Relaxed structures from a DFT study of interstitial H in amorphous In-Zn oxide (In:Zn = 2:1)

They can include metastable forms and reference structures, such as a clean host or a free molecule. Learned potentials proposed many of the starting structures, and made any amorphous part.

A periodic cell (HIn48O96Zn24, charge -1), relaxed in r2SCAN:
169
Lattice="12.9793 0 0 0 12.9793 0 0 0 12.9793" pbc="T T T"
O 9.988 5.144 0.126
In 7.322 1.571 0.167
In 12.543 11.006 0.338
O 0.229 1.694 0.407
Zn 10.268 3.205 0.387
O 1.778 7.226 0.543
In 10.309 8.588 0.509
O 10.917 12.45 0.535
O 11.834 6.89 0.641
In 3.969 7.58 0.643
O 4.482 5.566 0.788
Zn 7.599 6.858 0.803
Zn 7.139 9.899 0.84
O 5.28 1.283 0.864
O 9.026 10.396 0.858
O 8.444 3.055 0.976
Zn 1.847 0.56 1.127
O 6.182 8.184 1.091
O 3.94 9.666 1.143
In 2.744 4.424 1.322
O 7.739 0.17 1.715
O 11.86 9.475 1.679
Zn 0.383 7.776 1.817
In 5.693 12.34 1.818
In 0.17 3.138 1.895
O 0.732 12.072 1.86
O 2.275 2.298 1.968
O 9.291 7.439 2
In 2.305 10.595 1.997
O 11.118 3.779 2.145
In 9.602 12.082 2.196
O 3.472 12.556 2.257
In 10.822 5.947 2.367
Zn 8.175 4.067 2.531
O 7.285 5.75 2.534
O 1.083 4.915 2.582
In 4.195 1.892 2.739
O 6.489 10.608 2.71
In 5.278 5.659 2.879
O 3.916 7.292 2.93
In 5.118 9.074 2.907
O 4.047 4.006 3.042
O 1.189 9.139 3.104
O 9.9 0.933 3.372
O 12.243 7.13 3.435
Zn 12.779 12.812 3.423
O 5.698 0.721 3.616
O 12.731 1.856 3.568
O 11.323 11.555 3.731
In 7.747 1.01 3.833
In 12.048 9.461 3.75
In 8.384 7.208 3.988
O 3.574 10.253 3.956
O 8.525 11.848 4.018
In 10.756 2.701 4.053
O 9.674 5.551 4.133
Zn 3.075 12.4 4.143
O 8.319 3.085 4.181
Zn 2.583 8.27 4.232
O 6.501 8.227 4.308
In 0.486 5.676 4.414
In 7.539 10.174 4.626
O 3.365 1.932 4.742
O 1.193 12.903 4.838
O 5.691 4.954 4.896
O 9.249 8.958 4.857
In 1.255 2.137 5.005
O 11.919 4.261 5.037
In 10.103 12.527 5.261
In 3.79 4.051 5.402
O 1.664 4.242 5.449
Zn 7.555 4.443 5.411
O 1.428 7.217 5.553
O 3.997 8.216 5.759
O 12.073 9.448 5.773
O 10.77 1.486 5.927
O 8.033 0.708 5.971
O 7.717 6.378 5.951
In 5.649 6.9 6.001
O 3.507 12.297 6.009
In 10.462 5.25 6.14
In 4.106 10.284 6.061
O 6.278 10.691 6.209
Zn 4.205 1.144 6.362
Zn 0.496 8.595 6.707
In 10.262 9.251 6.763
O 9.521 11.268 6.793
In 1.445 12.107 6.798
O 8.842 4.066 6.943
O 4.085 5.629 6.874
Zn 2.831 7.084 6.925
O 1.888 10.051 6.99
O 0.732 2.25 7.068
O 10.252 7.085 7.145
Zn 6.92 12.548 7.057
In 9.119 2.016 7.205
O 3.602 2.857 7.21
Zn 0.661 4.297 7.261
Zn 12.053 1.355 7.426
O 12.558 12.492 7.607
Zn 8.183 7.137 7.67
O 5.383 0.604 7.759
O 11.798 4.715 7.923
O 6.064 7.613 7.959
In 6.415 9.707 8.209
O 4.386 10.398 8.192
O 0.058 7.624 8.34
O 8.505 9.045 8.3
O 6.211 3.879 8.545
In 4.119 4.406 8.643
O 2.341 12.957 8.575
O 10.757 1.98 8.714
In 2.134 2.081 8.689
O 1.922 4.812 8.678
O 7.998 1.399 8.847
Zn 8.004 4.472 8.767
O 2.998 7.753 8.798
O 11.072 10.075 8.811
O 7.117 11.613 8.8
In 11.267 6.506 8.943
In 9.19 11.174 8.886
In 2.506 9.767 9.042
In 4.282 12.317 9.103
In 6.043 1.959 9.349
Zn 1.454 6.556 9.312
O 8.571 6.399 9.484
In 12.27 11.83 9.521
O 3.859 2.431 9.89
In 11.62 3.499 9.894
In 4.835 7.5 9.878
O 0.733 10.296 9.941
O 0.562 2.485 10.085
O 9.216 3.777 10.171
In 12.175 8.859 10.18
O 10.332 12.491 10.155
O 6.19 8.994 10.315
In 9.376 1.506 10.386
O 4.492 5.555 10.362
In 8.205 8.428 10.44
O 5.466 0.197 10.591
O 3.408 11.011 10.636
O 11.814 5.388 10.751
O 8.418 10.493 10.843
O 0.8 7.538 10.926
Zn 6.894 11.876 11.037
In 8.815 5.431 11.4
Zn 1.843 11.838 11.464
O 12.901 12.365 11.485
O 6.246 2.675 11.556
O 3.812 8.344 11.644
O 10.845 2.293 11.749
O 8.28 0.285 11.777
In 4.391 1.495 11.906
In 1.529 2.575 11.899
O 11.269 9.844 11.945
In 5.285 4.551 12.001
O 8.97 7.584 12.149
Zn 1.882 8.675 12.063
Zn 4.584 10.15 12.051
In 9.704 11.521 12.054
O 2.51 0.617 12.195
Zn 11.903 0.806 12.341
O 7 5.65 12.323
In 0.225 6.064 12.281
O 3.49 3.369 12.515
O 6.028 11.222 12.799
H 10.744 5.732 12.913
O 1.523 10.359 12.894
O 0.947 4.288 12.978

A periodic cell (HIn48O96Zn24, charge -1), relaxed in HSE06:
169
Lattice="12.9793 0 0 0 12.9793 0 0 0 12.9793" pbc="T T T"
O 0.967 4.31 0.013
O 9.985 5.153 0.088
In 7.307 1.574 0.163
O 0.214 1.72 0.406
Zn 10.251 3.228 0.375
In 12.529 11.004 0.358
O 1.747 7.263 0.536
In 10.267 8.591 0.536
O 10.909 12.444 0.538
O 11.805 6.892 0.613
In 3.929 7.586 0.646
O 4.458 5.579 0.781
Zn 7.571 6.844 0.836
Zn 7.126 9.928 0.834
O 5.271 1.274 0.851
O 9.017 10.418 0.869
O 8.441 3.028 0.986
Zn 1.84 0.576 1.12
O 6.188 8.206 1.084
O 3.931 9.663 1.142
In 2.761 4.399 1.315
O 7.74 0.186 1.719
O 11.81 9.49 1.693
Zn 0.354 7.803 1.798
In 5.694 12.363 1.823
O 2.295 2.299 1.937
In 0.173 3.15 1.895
O 0.732 12.088 1.855
O 9.271 7.423 2.013
In 2.31 10.611 1.965
O 11.122 3.804 2.15
In 9.591 12.107 2.197
O 3.474 12.546 2.274
In 10.806 5.961 2.395
Zn 8.135 4.056 2.514
O 1.122 4.872 2.596
O 7.26 5.745 2.576
O 6.475 10.637 2.714
In 4.187 1.893 2.751
In 5.257 5.667 2.891
O 3.942 7.31 2.898
In 5.138 9.083 2.88
O 4.073 3.995 3.025
O 1.164 9.207 3.059
O 9.897 0.952 3.386
O 12.253 7.12 3.395
Zn 12.796 12.827 3.439
O 5.712 0.755 3.597
O 12.755 1.885 3.582
In 12.082 9.498 3.748
In 7.752 1.03 3.839
O 11.335 11.573 3.76
In 8.361 7.216 4.026
O 3.579 10.226 3.955
O 8.528 11.851 4.013
In 10.78 2.707 4.06
O 8.292 3.104 4.177
O 9.674 5.604 4.181
Zn 2.625 8.314 4.159
Zn 3.045 12.396 4.151
O 6.496 8.248 4.3
In 0.495 5.674 4.384
In 7.524 10.187 4.626
O 3.337 1.943 4.737
O 5.646 4.995 4.918
O 9.197 8.958 4.906
O 1.182 12.921 4.875
In 1.248 2.161 5.05
O 11.893 4.296 5.018
O 1.509 7.236 5.335
In 10.084 12.536 5.268
In 3.778 4.062 5.428
Zn 7.545 4.473 5.413
O 1.66 4.267 5.472
O 3.997 8.226 5.797
O 12.053 9.354 5.762
O 10.77 1.481 5.935
O 8.047 0.717 5.973
O 7.68 6.395 5.991
In 5.618 6.918 6.046
O 3.5 12.276 6.003
In 4.105 10.274 6.069
In 10.469 5.258 6.183
O 6.274 10.698 6.206
Zn 4.17 1.132 6.385
Zn 0.548 8.524 6.597
In 10.249 9.243 6.776
O 9.541 11.266 6.79
In 1.453 12.118 6.824
O 8.844 4.068 6.942
O 4.047 5.64 6.909
Zn 2.745 7.071 6.903
O 1.852 10.053 7.005
Zn 6.915 12.552 7.05
O 0.726 2.287 7.085
In 9.125 2.028 7.21
O 3.637 2.855 7.192
O 10.292 7.075 7.211
Zn 0.695 4.393 7.3
Zn 12.064 1.359 7.447
Zn 8.213 7.136 7.709
O 12.59 12.505 7.659
O 5.38 0.58 7.762
O 11.793 4.675 7.929
O 0.512 7.031 7.857
O 6.045 7.67 7.967
In 6.401 9.736 8.21
O 4.363 10.425 8.195
O 8.494 9.05 8.325
O 2.357 0.061 8.537
O 6.226 3.823 8.527
In 4.184 4.381 8.641
O 10.743 1.982 8.719
In 2.12 2.176 8.711
Zn 7.994 4.468 8.787
O 2.005 4.61 8.788
O 3.055 7.764 8.815
O 11.046 10.104 8.805
O 7.148 11.617 8.788
O 8.009 1.424 8.857
In 11.648 6.566 8.863
In 9.195 11.173 8.887
In 2.472 9.739 9.04
In 4.236 12.331 9.101
In 6.039 1.922 9.342
Zn 1.666 6.433 9.39
In 12.27 11.769 9.529
O 8.27 6.409 9.551
O 3.891 2.405 9.877
In 11.595 3.505 9.891
In 4.863 7.514 9.867
O 0.65 10.158 9.914
O 0.531 2.447 10.124
O 9.236 3.817 10.179
O 10.336 12.481 10.172
O 4.561 5.563 10.344
In 11.982 8.824 10.279
O 6.155 9.049 10.325
In 9.383 1.499 10.384
In 8.148 8.445 10.444
O 5.44 0.178 10.585
O 3.347 11.004 10.616
O 11.933 5.343 10.715
O 0.875 7.459 10.867
O 8.417 10.501 10.852
Zn 6.889 11.883 11.038
In 8.8 5.475 11.387
Zn 1.84 11.855 11.499
O 12.896 12.327 11.484
O 6.232 2.672 11.565
O 3.817 8.332 11.654
O 8.271 0.299 11.777
O 10.82 2.271 11.753
In 4.384 1.509 11.893
In 1.514 2.601 11.908
In 5.29 4.56 12.005
Zn 1.864 8.671 12.01
O 11.232 9.858 11.989
Zn 4.589 10.134 12.02
O 8.958 7.617 12.131
In 9.685 11.536 12.062
O 2.504 0.64 12.196
Zn 11.915 0.8 12.324
In 0.224 6.071 12.268
O 7.024 5.587 12.397
O 3.488 3.381 12.487
O 6.006 11.232 12.797
H 10.739 5.76 12.938
O 1.493 10.349 12.892
